Relaxed structures: LuCuO2

A uniaxial stress strained LuCuO2 along [1-100]. Positive strain is tensile. Indices refer to the conventional cell of the ordered crystal (R-3m). The atoms and the rest of the lattice relaxed, so that the only stress is the imposed one.

LuCuO2 (R-3m), relaxed in HSE06 (VASP):
{"group": "R-3m", "cell": {"a": 3.452, "c": 17.186}, "sites": [["Cu", "3b", 0, 0, 0.5], ["Lu", "3a", 0, 0, 0], ["O", "6c", 0, 0, 0.3936]]}

LuCuO2 (R-3m), relaxed in PBEsol (GPAW):
{"group": "R-3m", "cell": {"a": 3.415, "c": 17.097}, "sites": [["Cu", "3b", 0, 0, 0.5], ["Lu", "3a", 0, 0, 0], ["O", "6c", 0, 0, 0.3934]]}

LuCuO2 (R-3m), -0.8% uniaxial strain along [1-100], relaxed in HSE06 (VASP):
{"group": "C2/m", "cell": {"a": 5.93, "b": 3.458, "c": 6.067, "beta": 108.93}, "sites": [["Cu", "2d", 0, 0.5, 0.5], ["Lu", "2a", 0, 0, 0], ["O", "4i", 0.1058, 0.5, 0.8188]]}

LuCuO2 (R-3m), -0.8% uniaxial strain along [1-100], relaxed in PBEsol (GPAW):
{"group": "C2/m", "cell": {"a": 5.868, "b": 3.421, "c": 6.035, "beta": 108.87}, "sites": [["Cu", "2d", 0, 0.5, 0.5], ["Lu", "2a", 0, 0, 0], ["O", "4i", 0.1057, 0.5, 0.8194]]}

LuCuO2 (R-3m), -0.8% uniaxial strain along [1-100], relaxed in r2SCAN (VASP):
{"group": "C2/m", "cell": {"a": 5.903, "b": 3.442, "c": 6.05, "beta": 108.87}, "sites": [["Cu", "2d", 0, 0.5, 0.5], ["Lu", "2a", 0, 0, 0], ["O", "4i", 0.1057, 0.5, 0.8184]]}

LuCuO2 (R-3m), -1.6% uniaxial strain along [1-100], relaxed in HSE06 (VASP):
{"group": "C2/m", "cell": {"a": 5.883, "b": 3.464, "c": 6.069, "beta": 108.68}, "sites": [["Cu", "2d", 0, 0.5, 0.5], ["Lu", "2a", 0, 0, 0], ["O", "4i", 0.1051, 0.5, 0.8183]]}

LuCuO2 (R-3m), -1.6% uniaxial strain along [1-100], relaxed in PBEsol (GPAW):
{"group": "C2/m", "cell": {"a": 5.821, "b": 3.428, "c": 6.038, "beta": 108.63}, "sites": [["Cu", "2d", 0, 0.5, 0.5], ["Lu", "2a", 0, 0, 0], ["O", "4i", 0.1048, 0.5, 0.8188]]}

LuCuO2 (R-3m), -1.6% uniaxial strain along [1-100], relaxed in r2SCAN (VASP):
{"group": "C2/m", "cell": {"a": 5.856, "b": 3.448, "c": 6.053, "beta": 108.63}, "sites": [["Cu", "2d", 0, 0.5, 0.5], ["Lu", "2a", 0, 0, 0], ["O", "4i", 0.1048, 0.5, 0.8179]]}

LuCuO2 (R-3m), -2.4% uniaxial strain along [1-100], relaxed in HSE06 (VASP):
{"group": "C2/m", "cell": {"a": 5.835, "b": 3.472, "c": 6.07, "beta": 108.4}, "sites": [["Cu", "2d", 0, 0.5, 0.5], ["Lu", "2a", 0, 0, 0], ["O", "4i", 0.1044, 0.5, 0.8178]]}

LuCuO2 (R-3m), -2.4% uniaxial strain along [1-100], relaxed in PBEsol (GPAW):
{"group": "C2/m", "cell": {"a": 5.774, "b": 3.435, "c": 6.042, "beta": 108.4}, "sites": [["Cu", "2d", 0, 0.5, 0.5], ["Lu", "2a", 0, 0, 0], ["O", "4i", 0.1038, 0.5, 0.8182]]}

LuCuO2 (R-3m), -2.4% uniaxial strain along [1-100], relaxed in r2SCAN (VASP):
{"group": "C2/m", "cell": {"a": 5.808, "b": 3.455, "c": 6.055, "beta": 108.36}, "sites": [["Cu", "2d", 0, 0.5, 0.5], ["Lu", "2a", 0, 0, 0], ["O", "4i", 0.104, 0.5, 0.8173]]}

LuCuO2 (R-3m), -2.4% uniaxial strain along [1-100], other dimensions held, relaxed in HSE06 (VASP):
{"group": "C2/m", "cell": {"a": 5.835, "b": 3.452, "c": 6.05, "beta": 108.75}, "sites": [["Cu", "2d", 0, 0.5, 0.5], ["Lu", "2a", 0, 0, 0], ["O", "4i", 0.1039, 0.5, 0.8179]]}

LuCuO2 (R-3m), -2.4% uniaxial strain along [1-100], other dimensions held, relaxed in PBEsol (GPAW):
{"group": "C2/m", "cell": {"a": 5.774, "b": 3.415, "c": 6.015, "beta": 108.66}, "sites": [["Cu", "2d", 0, 0.5, 0.5], ["Lu", "2a", 0, 0, 0], ["O", "4i", 0.1038, 0.5, 0.8186]]}

LuCuO2 (R-3m), -2.4% uniaxial strain along [1-100], other dimensions held, relaxed in r2SCAN (VASP):
{"group": "C2/m", "cell": {"a": 5.808, "b": 3.436, "c": 6.033, "beta": 108.72}, "sites": [["Cu", "2d", 0, 0.5, 0.5], ["Lu", "2a", 0, 0, 0], ["O", "4i", 0.1036, 0.5, 0.8176]]}
